Relaxed point defects in Zr3N4 (Pnma)

Each is one defect in a periodic cell, named by the atoms that it adds and removes. Nearby atoms may have rearranged, and its site needn't be the most stable one. Unless it was free, the lattice is the bulk crystal's, which may come from another functional.

One interstitial O atom (N96OZr72), loosely relaxed in r2SCAN:
169
Lattice="-9.7969 -9.8461 0 9.7969 -9.8461 0 -9.7969 0 10.8171" pbc="T T T"
N -1.396 -15.591 0.186
N -1.325 -12.306 0.194
N -1.396 -9.025 0.187
N 8.389 -9.025 0.2
N -1.408 -5.743 0.2
N -1.404 -2.461 0.199
N -3.89 -13.981 0.285
N 5.915 -10.67 0.308
N -3.889 -10.633 0.285
N -3.888 -7.378 0.31
N 5.909 -7.39 0.31
N -3.882 -4.098 0.308
Zr -5.933 -13.96 1.016
Zr 3.862 -13.945 1.016
Zr -5.934 -10.654 1.016
Zr 3.862 -10.668 1.016
Zr -5.943 -7.379 1.023
Zr 3.854 -7.388 1.023
Zr 0.718 -15.609 1.339
Zr 0.708 -12.31 1.322
Zr -9.126 -9.027 1.349
Zr 0.717 -9.012 1.339
Zr 0.671 -5.747 1.349
Zr 0.681 -2.464 1.348
Zr -2.156 -14.02 1.53
Zr -2.158 -10.605 1.531
Zr -2.267 -17.255 1.603
Zr -2.267 -7.369 1.604
Zr -2.26 -4.099 1.599
Zr -2.26 -0.832 1.599
O -3.232 -12.313 2.223
N -7.235 -12.307 2.317
N 2.594 -12.309 2.328
N -7.24 -8.999 2.322
N 2.589 -9.03 2.328
N 2.556 -5.772 2.322
N -7.208 -5.741 2.328
N -0.062 -17.223 2.438
N -0.032 -13.957 2.426
N -0.03 -10.661 2.426
N -0.062 -7.394 2.438
N -9.841 -10.665 2.453
N -0.044 -4.106 2.453
N -4.952 -17.232 2.975
N -5.081 -14.004 3.046
N 4.851 -10.667 2.973
N -5.078 -10.609 3.044
N -4.952 -7.382 2.975
N -4.946 -4.102 2.973
N -2.322 -18.872 3.089
N -2.332 -15.573 3.073
N -2.331 -9.042 3.074
N -2.322 -5.743 3.089
N -2.319 -2.462 3.09
N -2.246 -12.305 3.312
Zr -7.196 -13.967 3.789
Zr 2.645 -10.669 3.816
Zr -7.196 -10.647 3.79
Zr -7.158 -7.378 3.827
Zr 2.639 -7.39 3.826
Zr -7.152 -4.099 3.817
Zr -4.222 -18.869 4.068
Zr -4.233 -15.585 4.074
Zr -4.348 -12.304 4.065
Zr -4.233 -9.025 4.074
Zr -4.222 -5.742 4.068
Zr -4.216 -2.46 4.068
Zr -1.02 -13.98 4.404
Zr -10.845 -10.668 4.408
Zr -1.018 -10.636 4.402
Zr -10.843 -7.391 4.402
Zr -1.047 -7.379 4.401
Zr -1.048 -4.102 4.409
N -8.798 -13.953 5.124
N 1.018 -13.953 5.113
N -8.799 -10.665 5.124
N 1.018 -10.665 5.113
N -8.794 -7.378 5.106
N 1.003 -7.394 5.105
N -6.331 -15.615 5.235
N -6.316 -12.307 5.214
N -6.332 -9 5.234
N 3.497 -9.032 5.216
N -6.3 -5.738 5.217
N -6.297 -2.462 5.215
N -3.502 -17.234 5.614
N -3.529 -13.962 5.629
N -13.292 -10.667 5.609
N -3.533 -10.654 5.63
N -3.501 -7.382 5.614
N -3.494 -4.103 5.609
N -10.81 -12.307 5.716
N -1.013 -12.307 5.695
N -10.806 -9.022 5.715
N -1.01 -9.017 5.721
N -10.808 -5.752 5.722
N -1.009 -5.747 5.715
Zr -8.739 -15.597 6.418
Zr -8.744 -12.308 6.416
Zr 1.047 -12.308 6.427
Zr -8.74 -9.019 6.419
Zr 1.052 -9.024 6.43
Zr -8.745 -5.745 6.43
Zr -5.579 -17.236 6.761
Zr -5.584 -13.959 6.759
Zr -5.583 -10.659 6.76
Zr -5.579 -7.382 6.762
Zr -5.574 -4.102 6.764
Zr -5.574 -0.825 6.764
Zr -2.653 -15.588 7.004
Zr -12.434 -12.308 7.014
Zr -2.66 -12.308 6.976
Zr -12.435 -9.026 7.005
Zr -2.65 -9.029 7.004
Zr -2.638 -5.744 7.005
N -7.476 -17.243 7.736
N -7.477 -13.954 7.735
N -7.477 -10.661 7.735
N -7.475 -7.371 7.736
N -7.473 -4.1 7.737
N -7.473 -0.824 7.737
N -4.858 -15.595 7.865
N -4.864 -12.309 7.858
N -14.64 -9.033 7.851
N -4.859 -9.021 7.866
N -4.843 -5.737 7.851
N -4.841 -2.462 7.863
N -9.731 -15.6 8.373
N -9.731 -12.306 8.362
N -9.732 -9.013 8.373
N 0.056 -9.03 8.38
N -9.74 -5.737 8.381
N -9.738 -2.46 8.376
N -12.357 -13.949 8.491
N -2.579 -13.942 8.492
N -12.357 -10.665 8.491
N -2.579 -10.671 8.491
N -12.371 -7.379 8.494
N -2.574 -7.391 8.495
Zr -7.516 -15.59 9.219
Zr -7.503 -12.303 9.211
Zr -17.335 -9.026 9.23
Zr -7.516 -9.017 9.219
Zr -7.538 -5.735 9.231
Zr -7.529 -2.458 9.229
Zr -10.444 -13.945 9.436
Zr -10.445 -10.665 9.438
Zr -10.475 -17.232 9.463
Zr -0.681 -10.667 9.466
Zr -10.475 -7.378 9.464
Zr -10.478 -4.097 9.465
Zr -13.653 -12.308 9.826
Zr -3.844 -12.308 9.799
Zr -13.656 -9.014 9.804
Zr -3.848 -9.03 9.812
Zr -3.859 -5.755 9.803
Zr -13.645 -5.74 9.813
N -5.901 -15.589 10.524
N -15.7 -12.308 10.531
N -5.895 -12.308 10.519
N -15.712 -9.016 10.521
N -5.901 -9.028 10.524
N -5.915 -5.755 10.521
N -8.396 -17.227 10.623
N -8.371 -13.952 10.611
N -18.195 -10.667 10.62
N -8.37 -10.665 10.612
N -8.397 -7.389 10.622
N -8.398 -4.103 10.621
